Relaxed structures: amorphous Zr46Hf27Ti27 oxide

A learned potential made each cell by melting and quenching, and DFT then relaxed it at 0 K.

A cell of the glass, with its volume free (Hf9O66Ti9Zr15), relaxed in r2SCAN+rVV10:
99
Lattice="10.693 0 0 0 10.693 0 0 0 10.693" pbc="T T T"
O 9.542 3.784 0.024
Ti 8.311 2.409 0.319
Zr 7.073 5.819 0.314
O 8.847 6.943 0.257
O 6.567 10.154 0.425
O 2.478 6.35 0.554
Zr 4.488 10.53 0.743
O 2.513 10.062 0.769
O 3.847 4.274 0.877
O 9.751 1.403 1.018
O 0.693 8.381 0.982
Hf 0.426 3.05 1.243
O 9.1 9.468 1.286
Zr 0.442 10.475 1.333
Zr 5.412 3.149 1.724
O 6.65 7.348 1.748
O 7.298 2.122 1.795
Hf 9.823 7.54 1.948
O 1.68 1.663 1.964
Ti 2.84 5.341 2.076
Zr 7.275 9.263 2.144
O 6.284 4.904 2.211
O 8.829 5.63 2.34
O 4.371 1.289 2.431
O 1.064 4.679 2.367
O 5.055 9.547 2.578
O 9.761 3.093 2.837
O 3.504 6.754 2.983
O 3.495 3.754 3.295
O 0.26 10.161 3.283
O 8.449 8.047 3.415
O 7.277 0.147 3.515
Ti 2.845 2.114 3.453
Zr 7.143 6.24 3.517
Hf 8.184 2.088 3.681
O 0.086 6.875 3.707
O 6.149 2.627 3.84
Hf 10.074 4.897 3.776
Ti 5.426 0.5 3.914
Ti 4.055 8.328 3.852
O 2.594 9.285 4.06
O 5.697 7.314 4.492
O 1.399 1.829 4.631
O 4.022 1.5 4.897
O 8.705 5.945 5.011
O 5.048 9.723 4.997
Hf 1.217 10.515 5.022
O 9.35 1.035 5.112
O 8.74 3.517 5.061
O 0.735 4.265 5.221
O 6.405 4.946 5.221
Zr 9.811 7.71 5.482
O 6.361 1.055 5.684
O 3.428 7.057 5.717
Zr 5.411 3.037 5.791
O 8.226 8.862 5.837
Ti 5.135 6.206 5.916
Zr 10.49 2.546 6.018
O 4.041 4.569 6.076
Zr 2.107 5.294 6.221
O 0.29 9.286 6.281
Hf 7.983 10.671 6.284
O 0.986 6.908 6.439
O 2.736 10.191 6.452
Zr 4.697 10.606 6.793
Hf 7.98 5.048 6.87
O 0.698 1.124 7.066
Hf 2.381 8.297 7.125
O 9.112 6.812 7.228
O 6.785 3.402 7.307
O 9.685 3.83 7.431
O 6.111 6.414 7.385
O 4.657 1.817 7.493
O 4.438 8.721 7.606
O 9.056 0.386 7.885
O 6.558 10.349 7.863
O 1.682 4.547 7.985
Ti 0.174 10.507 8.362
O 3.05 6.903 8.676
O 4.501 4.066 8.845
O 1.535 9.111 8.76
Zr 5.77 2.622 9.023
O 8.27 5.41 9.024
Ti 5.342 7.66 8.958
Hf 10.534 4.589 9.102
Ti 9.183 7.23 9.077
O 9.552 9.05 9.114
O 0.162 6.505 9.34
O 7.085 8.08 9.306
Zr 7.797 10.096 9.427
O 7.599 1.52 9.645
Zr 3.071 5.026 9.667
O 0.474 0.538 9.887
O 5.314 6.223 10.097
O 4.356 8.795 10.245
O 1.362 3.89 10.344
Zr 2.314 8.223 10.413
O 4.878 1.669 10.65
O 6.699 3.741 10.671

A cell of the glass, with its volume free (Hf9O66Ti9Zr15), relaxed in r2SCAN+rVV10:
99
Lattice="10.6158 0 0 0 10.6158 0 0 0 10.6158" pbc="T T T"
Hf 7.09 5.427 0.025
Zr 4.228 7.484 0.216
O 10.408 8.188 0.298
O 0.819 5.57 0.394
O 8.83 4.083 0.508
O 3.576 1.423 0.64
O 2.728 8.792 0.631
Zr 6.842 10.32 0.659
Hf 5.604 2.409 1.026
O 5.233 9.109 1.027
O 7.717 1.739 1.148
O 8.529 6.66 1.105
O 5.736 6.382 1.217
O 1.512 0.086 1.595
Zr 1.762 2.224 1.56
O 6.638 4.152 1.786
O 10.107 2.107 1.914
O 8.34 9.608 1.921
Hf 3.668 10.286 1.878
O 3.411 6.179 1.983
O 5.538 0.71 2.068
Ti 1.667 5.684 2.16
Ti 9.363 8.039 2.312
Zr 8.498 3.495 2.428
O 4.327 3.353 2.459
O 1.5 3.975 2.562
O 0.171 6.735 2.629
Hf 5.146 5.219 2.822
O 10.528 9.341 3.142
Zr 9.35 0.45 3.161
O 2.83 1.296 3.19
O 3.077 9.156 3.517
O 8.099 2.039 3.891
O 9.325 4.472 3.98
O 8.741 7.457 3.961
O 5.685 9.531 4.095
Ti 3.751 2.596 4.154
O 5.437 6.699 4.175
O 6.677 4.317 4.333
O 1.823 5.971 4.302
O 0.192 0.897 4.562
Zr 10.349 6.05 4.579
Zr 1.433 9.786 4.614
O 8.209 10.215 4.671
O 4.119 4.571 4.807
O 4.931 1.577 4.888
Zr 4.415 8.292 4.882
O 2.193 2.966 5.228
Hf 6.341 0.227 5.413
Ti 7.954 3.163 5.421
Ti 2.36 4.774 5.628
O 0.117 8.538 5.628
Hf 6.042 5.526 5.826
Zr 8.576 8.528 5.807
O 2.609 8.476 5.953
O 0.529 4.82 6.168
O 2.076 0.335 6.263
Zr 0.712 1.917 6.393
O 6.911 2.039 6.436
O 9.51 2.958 6.372
O 9.513 6.624 6.388
O 7.012 7.376 6.406
O 4.992 9.61 6.556
O 7.678 4.643 6.671
O 4.656 6.894 6.762
O 7.422 9.968 7.044
O 2.723 5.248 7.409
O 10.196 0.579 7.507
O 5.31 4.383 7.484
Ti 0.279 7.838 7.45
Zr 9.471 4.866 7.568
Zr 3.106 9.645 7.565
O 9.391 8.689 7.902
O 4.413 1.624 7.981
O 1.787 2.848 7.956
Zr 6.175 8.441 8.068
Ti 4.389 5.794 8.19
Hf 6.17 2.437 8.38
Ti 8.811 10.585 8.423
O 1.486 8.597 8.493
O 0.274 6.269 8.579
O 8.138 1.783 8.832
O 4.351 8.659 8.938
O 10.293 3.738 9.059
O 2.358 0.05 9.154
Zr 1.626 4.698 9.158
O 8.498 5.903 9.209
Hf 2.938 1.896 9.293
O 5.859 6.62 9.268
O 7.231 9.348 9.519
O 3.276 6.028 9.685
O 6.045 3.758 9.945
O 5.892 1.149 10.021
O 9.565 0.064 10.13
Hf 9.508 2.257 10.341
O 0.882 1.677 10.355
Ti 9.928 6.503 10.433
O 2.593 3.558 10.499
Zr 0.986 9.879 10.478

A cell of the glass, with its volume free (Hf9O68Ti9Zr16), relaxed in r2SCAN+rVV10:
102
Lattice="10.7902 0 0 0 10.7902 0 0 0 10.7902" pbc="T T T"
O 5.206 4.171 0.067
O 8.062 4.408 0.395
Ti 3.126 6.988 0.468
O 1.606 8.274 0.592
O 10.742 4.913 0.665
Zr 8.333 8.599 0.748
O 6.455 9.515 0.698
Hf 2.966 10.562 0.73
O 4.751 0.836 0.769
O 4.077 8.8 0.757
Hf 10.11 0.661 0.997
O 8.584 2.037 1.06
Hf 6.746 0.762 1.413
Zr 6.348 5.066 1.413
O 0.359 2.382 1.517
Hf 0.194 6.792 1.722
O 2.143 6.039 1.812
O 4.531 6.45 1.793
O 7.119 6.997 1.828
Hf 9.506 3.861 1.914
O 8.455 10.435 1.877
O 2.666 0.687 2.418
O 9.394 8.048 2.385
Zr 5.476 8.367 2.646
O 0.036 0.093 2.805
O 2.488 3.548 2.937
O 7.644 4.365 2.938
Ti 3.42 5.157 2.911
O 9.774 5.655 2.912
O 5.485 10.5 2.89
Ti 1.383 2.152 3.01
O 5.118 4.26 2.954
O 7.082 1.698 3.232
O 0.839 7.981 3.327
O 3.697 8.933 3.552
O 10.572 3.157 3.745
O 7.354 8.954 3.732
Zr 8.056 6.591 3.8
Zr 9.838 9.443 3.847
Zr 3.748 0.258 4.185
O 5.843 7.053 4.193
Zr 6.326 3.316 4.359
O 3.261 6.142 4.399
Zr 6.816 10.783 4.471
O 1.929 1.356 4.697
O 5.031 1.678 4.693
Zr 2.21 8.109 4.722
O 9.268 7.6 5.037
O 8.723 0.041 5.236
O 7.079 5.234 5.256
O 0.427 9.566 5.372
Ti 0.071 3.707 5.469
O 5.344 10.195 5.657
O 1.771 4.049 5.794
O 4.796 4.013 5.763
Zr 5.025 6.074 5.781
O 2.769 9.964 5.783
O 7.814 2.719 5.908
O 9.766 5.048 5.909
Ti 1.198 0.317 6.169
O 1.383 7.106 6.215
O 10.636 2.025 6.329
O 3.861 7.711 6.482
Ti 8.903 1.375 6.577
Zr 10.238 7.344 6.872
Hf 3.187 3.271 6.955
Zr 7.986 4.682 7.089
Hf 4.239 9.637 7.233
O 2.636 1.27 7.255
O 6.249 6.073 7.528
O 8.835 8.805 7.472
O 3.628 5.275 7.647
O 0.417 0.049 7.782
O 8.742 6.371 7.869
O 5.918 8.68 7.857
Zr 2.41 6.961 8.029
Ti 7.532 7.781 8.038
O 0.537 5.905 8.082
O 8.337 1.275 8.204
O 4.503 2.93 8.541
O 9.478 3.95 8.482
O 0.683 8.32 8.452
O 1.728 3.342 8.589
O 6.936 3.867 8.63
O 3.337 8.685 8.884
O 4.968 10.687 8.936
Zr 1.246 1.375 9.023
Hf 5.195 4.867 8.999
Zr 0.386 4.571 9.453
Ti 4.853 1.516 9.755
Zr 8.324 2.735 9.763
O 7.307 7.842 9.845
Hf 5.377 8.687 9.882
O 10.373 2.087 9.963
O 2.258 6.027 9.958
O 4.794 6.733 9.984
O 2.962 1.248 10.098
Ti 0.299 8.865 10.093
O 6.65 1.617 10.313
O 9.522 9.907 10.438
O 1.051 10.67 10.691
O 10.033 7.458 10.777

A cell of the glass, with its volume free (Hf9O66Ti9Zr15), relaxed in r2SCAN+rVV10:
99
Lattice="10.5929 0 0 0 10.5929 0 0 0 10.5929" pbc="T T T"
O 3.802 4.294 0.126
O 6.424 4.938 0.188
Hf 5.684 0.444 0.336
Zr 2.926 2.261 0.347
Ti 2.325 9.32 0.283
O 9.902 1.73 0.36
O 9.002 4.349 0.397
O 6.62 7.822 0.377
O 0.132 9.181 0.43
O 1.847 0.476 0.795
O 9.172 7.054 0.827
O 0.972 3.783 0.936
O 4.117 9.629 0.92
O 4.928 2.072 1.292
Zr 2.375 5.478 1.376
Hf 7.765 5.759 1.438
O 2.161 7.801 1.422
Zr 10.419 0.264 1.682
Zr 4.903 7.889 1.808
Hf 5.051 3.997 1.883
Zr 0.089 7.851 2.037
O 8.814 9.46 2.045
Hf 9.954 3.23 2.059
O 4.277 5.966 2.149
O 7.025 3.91 2.301
O 6.108 10.12 2.273
O 3.024 3.53 2.402
O 0.732 5.991 2.439
O 8.72 1.449 2.642
O 0.659 1.702 2.744
O 6.798 7.066 2.828
O 8.972 4.907 3.045
Ti 7.718 0.003 3.118
O 0.552 9.379 3.359
O 3.374 0.887 3.641
O 0.529 3.867 3.69
O 4.327 8.491 3.687
O 9.556 7.353 3.843
Zr 2.104 2.444 3.95
O 5.284 3.965 4.041
Ti 4.689 10.367 4.018
Ti 10.527 5.521 4.18
Hf 7.341 4.15 4.292
Ti 7.731 7.621 4.314
O 6.289 0.854 4.414
O 8.15 9.514 4.591
O 1.125 6.72 5.03
O 7.632 5.929 5.1
Ti 0.184 8.662 5.085
O 8.355 2.694 5.152
O 2.958 3.635 5.401
O 1.008 2.096 5.749
O 4.242 9.896 5.71
Ti 4.585 4.378 5.819
O 9.911 4.863 5.82
O 4.799 6.188 5.806
Zr 3.558 7.913 5.965
O 6.9 8.027 5.984
O 1.723 8.905 6.138
O 10.135 10.108 6.07
Zr 6.648 1.735 6.222
O 6.389 4.003 6.309
O 9.69 7.717 6.502
Zr 9.925 2.773 6.613
O 4.725 1.868 6.823
Zr 8.249 9.401 6.872
Hf 6.803 6.222 6.994
Hf 0.466 6.162 7.061
O 6.481 10.477 7.09
O 8.432 1.278 7.189
Zr 2.49 2.657 7.315
O 2.57 0.626 7.425
O 2.462 6.561 7.442
O 0.906 4.13 7.527
O 3.907 4.166 7.666
O 4.409 8.438 7.672
Zr 0.897 10.157 7.711
Zr 4.501 10.572 7.791
O 0.173 1.381 8.131
O 7.742 5.122 8.299
O 5.386 6.237 8.398
O 7.482 7.968 8.479
O 9.263 3.227 8.702
O 9.436 9.764 8.679
O 10.236 6.053 8.823
Hf 3.528 5.638 8.989
O 2.071 9.217 9.126
Hf 8.887 1.216 9.25
O 2.016 2.932 9.316
Ti 5.557 7.9 9.293
O 5.565 9.746 9.376
O 7.028 2.211 9.601
Ti 7.603 3.969 9.629
Zr 0.268 4.308 9.598
O 4.119 1.15 9.669
O 1.8 5.757 10.08
O 4.152 7.245 10.324
Zr 8.508 8.654 10.267
O 7.735 10.526 10.506

A cell of the glass, with its volume free (Hf9O66Ti9Zr15), relaxed in r2SCAN+rVV10:
99
Lattice="10.6437 0 0 0 10.6437 0 0 0 10.6437" pbc="T T T"
Ti 8.45 9.952 0.064
O 4.05 3.016 0.165
O 4.802 5.484 0.228
O 2.855 8.982 0.196
Zr 3.31 6.989 0.262
Zr 5.85 1.743 0.499
O 7.449 8.513 0.634
O 1.395 6.57 0.736
Zr 1.029 10.154 0.91
O 2.409 1.051 1.02
Zr 8.264 4.112 1.297
O 7.169 5.909 1.319
O 9.354 7.281 1.327
O 7.071 0.341 1.366
O 9.641 10.542 1.425
O 10.404 4.862 1.537
O 9.441 2.6 2.127
O 6.438 3.38 2.066
Hf 5.342 5.171 2.188
Ti 0.345 6.961 2.168
O 3.884 6.722 2.279
O 0.917 8.674 2.259
O 4.891 1.262 2.372
Hf 7.574 7.637 2.525
Zr 2.827 2.052 2.741
O 5.665 8.758 2.842
O 1.047 0.687 2.931
Ti 6.333 10.473 3.021
O 4.2 3.689 3.128
Zr 9.285 0.857 3.244
Hf 10.352 3.987 3.412
O 8.496 4.764 3.378
O 1.677 3.54 3.451
O 7.983 9.603 3.469
O 1.015 6.027 3.603
O 6.279 6.439 3.649
O 7.41 1.451 3.765
Zr 5.672 2.469 4.073
O 8.839 7.281 4.115
Zr 4.347 7.695 4.071
O 2.81 8.903 4.316
O 5.367 0.286 4.587
O 2.906 1.275 4.619
O 10.175 10.194 4.613
O 9.96 2.379 4.724
Hf 1.54 10.39 4.659
O 6.411 4.134 4.917
O 3.971 5.797 4.915
Zr 2.128 5.01 4.971
Hf 7.906 5.605 5.126
O 10.421 4.971 5.447
Zr 8.973 8.835 5.495
O 4.405 2.924 5.854
O 1.706 3.348 6.188
O 7.062 8.999 6.15
Ti 5.214 4.679 6.327
O 4.506 8.186 6.287
O 6.314 6.17 6.413
O 1.806 6.453 6.476
Hf 5.538 10.373 6.475
O 1.261 0.648 6.576
Ti 2.96 1.956 6.587
Zr 10.274 3.201 6.581
O 8.671 6.982 6.637
O 0.114 8.466 6.57
O 8.386 4.265 6.664
O 6.756 1.244 6.888
O 3.789 0.334 7.231
Hf 10.543 6.456 7.217
O 9.297 10.409 7.217
Ti 3.31 7.263 7.336
O 3.91 5.424 7.438
Zr 6.661 7.74 7.812
Ti 8.136 0.898 7.969
O 5.823 3.973 8.042
O 2.236 8.67 8.004
Hf 0.57 9.921 7.982
O 0.127 4.607 8.1
O 9.12 2.415 8.18
O 3.2 2.742 8.332
O 5.734 9.508 8.335
Zr 7.788 4.165 8.62
O 7.205 6.161 9.049
O 4.313 7.557 9.003
O 8.194 8.469 9.021
Zr 3.79 9.751 9.117
Hf 4.169 4.389 9.249
O 10.254 6.881 9.203
O 1.913 0.331 9.268
O 2.521 5.546 9.542
O 7.587 0.539 9.658
O 10.33 9.815 9.88
O 4.557 0.699 10.027
Ti 2.621 1.945 10.011
O 9.023 4.893 10.139
Ti 8.537 7.023 10.141
Zr 0.549 4.983 10.176
O 1.259 3.099 10.295
O 7.152 3.13 10.299

A cell of the glass, with its volume free (Hf9O68Ti9Zr16), relaxed in r2SCAN+rVV10:
102
Lattice="10.6719 0 0 0 10.6719 0 0 0 10.6719" pbc="T T T"
Zr 0.801 2.554 0.056
O 10.207 6.82 0.146
O 0.276 0.137 0.233
O 7.521 3.706 0.441
O 4.816 4.559 0.483
O 0.146 4.352 0.585
O 7.404 0.902 0.662
O 8.825 9.278 0.734
O 9.535 2.055 1.026
Ti 9.383 0.146 1.446
Ti 5.438 0.658 1.428
O 1.206 8.534 1.38
O 4.188 8.123 1.621
O 6.289 6.176 1.669
Zr 1.918 10.526 1.736
O 1.745 2.008 1.769
Ti 0 5.517 1.899
O 1.926 6.063 1.888
Zr 4.127 5.857 1.979
O 3.859 0.261 2.237
Hf 7.847 2.575 2.22
O 5.894 2.073 2.528
O 8.899 5.325 2.631
O 6.067 9.915 2.596
O 3.688 3.983 2.713
O 0.022 10.493 2.699
Ti 1.709 7.639 2.948
O 8.325 0.395 3.087
O 8.083 7.744 3.175
Ti 7.238 6.157 3.298
O 0.383 4.294 3.367
Hf 2.026 3.124 3.528
O 7.175 3.96 3.53
O 0.082 7.084 3.482
O 2.243 9.409 3.48
Zr 4.307 9.188 3.597
O 3.399 7.163 3.743
O 9.215 2.468 3.827
O 5.284 5.612 3.813
Hf 7.469 9.389 3.989
Hf 5.236 3.479 4.068
Zr 10.066 0.721 4.438
O 1.127 1.523 4.435
O 3.576 2.377 4.643
Hf 9.102 4.337 4.567
O 5.884 8.276 4.681
O 2.603 4.872 5.04
O 7.764 5.855 5.138
O 9.514 9.244 5.082
O 4.528 10.365 5.241
Ti 10.224 7.417 5.308
O 5.998 1.995 5.468
Zr 4.17 6.232 5.543
O 10.369 5.448 5.7
O 1.139 7.751 5.942
O 7.301 10.194 5.944
O 5.191 4.366 5.981
O 3.646 8.175 6.106
Hf 4.162 1.38 6.242
O 8.158 3.494 6.206
O 9.502 0.933 6.5
Zr 1.351 4.761 6.574
O 1.26 2.838 6.723
Hf 5.513 8.999 6.724
Hf 7.423 1.583 6.783
O 5.744 6.776 6.829
Zr 6.763 4.997 7.049
O 9.343 7.44 6.982
O 2.617 0.205 7.231
Zr 8.933 9.488 7.254
Zr 2.215 8.798 7.397
O 2.926 5.849 7.539
O 5.425 0.331 7.624
Zr 0.717 1.258 7.79
O 0.329 9.866 7.913
O 7.081 8.772 8.019
O 4.026 2.405 8.083
O 7.058 2.78 8.346
O 0.535 5.241 8.467
O 4.045 8.951 8.482
O 8.117 0.336 8.707
O 5.442 4.733 8.805
O 7.926 5.538 8.869
Zr 9.666 6.467 8.871
O 1.341 7.663 8.948
O 10.13 2.308 9.095
Zr 3.896 0.454 9.17
Ti 2.259 5.866 9.217
O 9.204 8.501 9.173
O 1.954 1.481 9.398
Ti 4.281 3.473 9.611
Zr 8.212 2.152 9.823
O 2.518 4.092 9.852
Zr 7.296 9.321 9.955
O 6.117 7.602 10.219
O 3.491 6.688 10.305
Zr 0.254 8.806 10.319
Hf 6.501 5.436 10.454
Ti 4.309 8.349 10.488
O 2.805 9.832 10.52
O 5.408 10.086 10.469
O 4.626 1.834 10.58
